Relaxed surfaces of GeFe2O4 (Fd-3m)

Miller indices refer to the conventional cell with roughly a = 8.4 Å. A slab's termination, or an adsorbate's site, needn't be the most stable one. Unless it was free, the lattice is the bulk crystal's, which may come from another functional.

A (100) slab with O2H added as an adsorbate (16 Fe, 8 Ge, 1 H and 34 O atoms, net moment 1 μB), relaxed in r2SCAN+U with the first 15 atoms held:
59
Lattice="0.0124 8.4116 0 -8.4257 0 0 0 0 22.6087" pbc="T T F"
Ge -1.057 1.055 5.725
Fe -6.345 0.119 6.941
O -0.094 0.093 6.895
Fe -4.199 1.989 6.941
O -2.023 2.015 6.893
Fe -1.992 4.189 6.941
Fe -0.115 6.333 6.942
O -6.348 2.115 6.993
O 0.006 4.184 6.994
O -2.113 6.336 6.994
O -4.184 8.404 6.993
O -3.945 3.941 7.074
O -6.587 6.579 7.073
Ge -7.345 3.189 7.954
Ge -3.188 7.33 7.955
Fe -0.027 0.008 8.939
Fe -2.109 2.08 8.939
Fe -4.16 4.159 8.927
Fe -6.363 6.372 8.927
O -6.266 4.268 8.98
O -4.272 6.251 8.983
O -6.314 0.009 9.108
O -4.245 2.108 9.105
O -8.358 2.173 9.065
O -2.109 4.217 9.096
O 0.007 6.289 9.102
O -2.173 8.338 9.072
Ge -5.277 1.059 10.085
Ge -1.053 5.252 10.064
O -4.213 0.005 11.02
O -4.135 4.131 11.035
O -0.026 4.203 11.032
O -2.092 6.306 11.021
O -0.071 0.047 11.125
O -2.069 2.033 11.127
O -6.329 2.09 11.059
Fe -8.389 2.163 11.138
Fe -6.315 4.231 11.125
O -6.388 6.404 11.052
Fe -4.231 6.284 11.178
Fe -2.147 8.357 11.199
Ge -3.152 3.105 12.165
Ge -7.407 7.4 12.17
O -8.18 2.319 12.98
O -2.364 8.113 13.05
O -6.339 0.048 13.098
O -4.263 2.099 13.093
O -6.19 4.202 13.131
O -2.147 4.161 13.145
O -8.367 6.304 13.144
O -4.323 6.2 13.214
Fe -2.112 6.156 13.176
Fe -4.312 8.36 13.181
Fe -8.357 4.284 13.304
Fe -6.29 2.103 13.353
Ge -5.23 5.142 14.367
O -6.538 2.436 15.231
O -7.676 3.327 15.41
H -8.371 2.684 15.611

A (100) slab with O2H added as an adsorbate (16 Fe, 8 Ge, 1 H and 34 O atoms, net moment 1 μB), relaxed in r2SCAN+U with the first 15 atoms held:
59
Lattice="0.0124 8.4116 0 -8.4257 0 0 0 0 22.6087" pbc="T T F"
Ge -1.057 1.055 5.725
Fe -6.345 0.119 6.941
O -0.094 0.093 6.895
Fe -4.199 1.989 6.941
O -2.023 2.015 6.893
Fe -1.992 4.189 6.941
Fe -0.115 6.333 6.942
O -6.348 2.115 6.993
O 0.006 4.184 6.994
O -2.113 6.336 6.994
O -4.184 8.404 6.993
O -3.945 3.941 7.074
O -6.587 6.579 7.073
Ge -7.345 3.189 7.954
Ge -3.188 7.33 7.955
Fe -0.023 0.03 8.939
Fe -2.088 2.094 8.937
Fe -4.17 4.15 8.924
Fe -6.366 6.353 8.921
O -6.261 4.266 8.978
O -4.269 6.257 8.982
O -4.229 2.089 9.119
O -8.355 2.178 9.069
O -2.108 4.228 9.096
O 0.004 6.306 9.096
O -2.193 8.344 9.084
O -6.287 8.409 9.119
Ge -5.282 1.06 10.097
Ge -1.048 5.263 10.056
O -6.337 2.113 11.029
O -4.135 4.148 11.007
O -0.012 4.209 11.017
O -2.084 6.327 11.012
O -6.398 6.36 11.017
O -4.244 0.015 11.11
O -0.072 0.061 11.123
O -2.03 2.052 11.109
Fe -4.221 6.276 11.142
Fe -8.362 2.163 11.206
Fe -6.298 4.217 11.19
Fe -2.136 8.375 11.182
Ge -3.113 3.145 12.12
Ge -7.407 7.372 12.124
O -4.21 2.138 13.009
O -2.439 8.17 13.027
O -8.157 2.381 13.058
O -2.13 4.219 13.093
O 0.002 6.34 13.109
O -6.324 8.373 13.064
Fe -4.365 0.051 13.158
Fe -8.408 4.336 13.182
O -6.239 4.317 13.222
O -4.313 6.235 13.155
Fe -2.158 6.215 13.175
Fe -6.205 2.127 13.293
Ge -5.266 5.311 14.371
O -4.446 0.153 14.983
O -5.461 1.115 15.329
H -6.222 0.527 15.468

A (100) slab with O2H added as an adsorbate (16 Fe, 8 Ge, 1 H and 34 O atoms, net moment 1 μB), relaxed in r2SCAN+U with the first 15 atoms held:
59
Lattice="0.0124 8.4116 0 -8.4257 0 0 0 0 22.6087" pbc="T T F"
Ge -1.057 1.055 5.725
Fe -6.345 0.119 6.941
O -0.094 0.093 6.895
Fe -4.199 1.989 6.941
O -2.023 2.015 6.893
Fe -1.992 4.189 6.941
Fe -0.115 6.333 6.942
O -6.348 2.115 6.993
O 0.006 4.184 6.994
O -2.113 6.336 6.994
O -4.184 8.404 6.993
O -3.945 3.941 7.074
O -6.587 6.579 7.073
Ge -7.345 3.189 7.954
Ge -3.188 7.33 7.955
Fe -0.019 0.027 8.938
Fe -2.088 2.092 8.935
Fe -4.174 4.152 8.924
Fe -6.364 6.357 8.921
O -6.261 4.267 8.98
O -4.267 6.253 8.98
O -6.3 -0.001 9.121
O -4.23 2.1 9.12
O -8.356 2.18 9.069
O -2.113 4.224 9.099
O 0.004 6.301 9.098
O -2.181 8.342 9.075
Ge -5.274 1.058 10.099
Ge -1.052 5.26 10.053
O -6.333 2.117 11.031
O -4.14 4.152 11.037
O -0.017 4.209 11.02
O -2.097 6.319 11.009
O -6.389 6.358 11.019
O -4.219 0.014 11.071
O -0.076 0.06 11.113
O -2.035 2.049 11.11
Fe -8.357 2.157 11.201
Fe -6.298 4.215 11.188
Fe -4.232 6.295 11.15
Fe -2.157 8.376 11.168
Ge -3.122 3.123 12.126
Ge -7.398 7.386 12.12
O -4.208 2.065 12.997
O -2.376 8.152 13.034
O -6.308 8.389 13.027
O -8.171 2.397 13.055
O -2.16 4.202 13.116
O -8.403 6.329 13.1
Fe -8.397 4.339 13.177
O -6.193 4.326 13.227
Fe -2.124 6.19 13.157
O -4.317 6.354 13.213
Fe -4.285 0.045 13.331
Fe -6.231 2.101 13.316
Ge -5.282 5.347 14.391
O -4.594 0.34 15.197
O -5.57 1.407 15.356
H -6.282 0.926 15.801

A (100) slab with O2H added as an adsorbate (16 Fe, 8 Ge, 1 H and 34 O atoms, net moment 1 μB), relaxed in r2SCAN+U with the first 15 atoms held:
59
Lattice="0.0124 8.4116 0 -8.4257 0 0 0 0 22.6087" pbc="T T F"
Ge -1.057 1.055 5.725
Fe -6.345 0.119 6.941
O -0.094 0.093 6.895
Fe -4.199 1.989 6.941
O -2.023 2.015 6.893
Fe -1.992 4.189 6.941
Fe -0.115 6.333 6.942
O -6.348 2.115 6.993
O 0.006 4.184 6.994
O -2.113 6.336 6.994
O -4.184 8.404 6.993
O -3.945 3.941 7.074
O -6.587 6.579 7.073
Ge -7.345 3.189 7.954
Ge -3.188 7.33 7.955
Fe -0.036 0.008 8.937
Fe -2.101 2.074 8.937
Fe -4.168 4.168 8.922
Fe -6.358 6.366 8.922
O -6.263 4.267 8.975
O -4.272 6.251 8.98
O -6.317 0.008 9.114
O -4.242 2.114 9.117
O -8.351 2.176 9.077
O -2.11 4.212 9.102
O 0.007 6.288 9.1
O -2.174 8.341 9.063
Ge -5.256 1.037 10.087
Ge -1.056 5.255 10.058
O -4.145 4.168 11.031
O 0 4.193 11.007
O -2.091 6.307 11.022
O -6.392 6.371 11.031
O -4.192 8.403 11.013
O -0.09 0.062 11.101
O -6.318 2.092 11.058
O -2.044 2.054 11.122
Fe -6.292 4.245 11.147
Fe -8.398 2.137 11.161
Fe -4.234 6.324 11.205
Fe -2.201 8.364 11.217
Ge -3.128 3.144 12.131
Ge -7.413 7.4 12.119
O -6.347 0.047 12.986
O -4.223 2.131 13.028
O -8.118 2.349 13.031
O -2.107 4.19 13.101
O -8.361 6.305 13.109
O -2.338 8.119 13.061
Fe -6.206 2.028 13.172
O -6.188 4.146 13.217
Fe -8.377 4.318 13.159
O -4.334 6.216 13.244
Fe -2.125 6.183 13.187
Fe -4.243 0.003 13.612
Ge -5.25 5.186 14.398
O -5.912 1.604 15.203
O -4.931 0.511 15.37
H -6.701 1.181 15.569

A (100) slab (16 Fe, 8 Ge and 32 O atoms), relaxed in r2SCAN+U with the first 15 atoms held:
56
Lattice="0.0124 8.4116 0 -8.4257 0 0 0 0 22.6087" pbc="T T F"
Ge -1.057 1.055 5.725
Fe -6.345 0.119 6.941
O -0.094 0.093 6.895
Fe -4.199 1.989 6.941
O -2.023 2.015 6.893
Fe -1.992 4.189 6.941
Fe -0.115 6.333 6.942
O -6.348 2.115 6.993
O 0.006 4.184 6.994
O -2.113 6.336 6.994
O -4.184 8.404 6.993
O -3.945 3.941 7.074
O -6.587 6.579 7.073
Ge -7.345 3.189 7.954
Ge -3.188 7.33 7.955
Fe -0.026 0.02 8.941
Fe -2.092 2.087 8.939
Fe -4.168 4.16 8.924
Fe -6.365 6.359 8.924
O -6.263 4.267 8.983
O -4.27 6.252 8.984
O -4.232 2.109 9.099
O -8.358 2.178 9.072
O -2.113 4.221 9.1
O 0.006 6.298 9.1
O -2.175 8.341 9.072
O -6.3 8.41 9.099
Ge -5.272 1.054 10.056
Ge -1.054 5.26 10.056
O -4.216 0.015 11.015
O -6.329 2.092 11.014
O -4.142 4.136 11.043
O -0.016 4.204 11.016
O -2.091 6.315 11.016
O -6.39 6.384 11.043
O -0.066 0.06 11.13
O -2.054 2.047 11.13
Fe -8.384 2.153 11.189
Fe -6.303 4.226 11.171
Fe -4.231 6.292 11.173
Fe -2.149 8.367 11.189
Ge -3.132 3.124 12.162
Ge -7.401 7.395 12.161
O -8.16 2.374 13.039
O -2.372 8.146 13.039
O -4.209 2.129 13.122
O -2.133 4.198 13.122
O -8.4 6.322 13.122
O -6.324 8.39 13.122
Fe -6.207 2.127 13.172
Fe -8.408 4.325 13.174
O -6.233 4.299 13.216
O -4.299 6.221 13.219
Fe -2.124 6.194 13.175
Fe -4.325 8.393 13.173
Ge -5.272 5.263 14.385
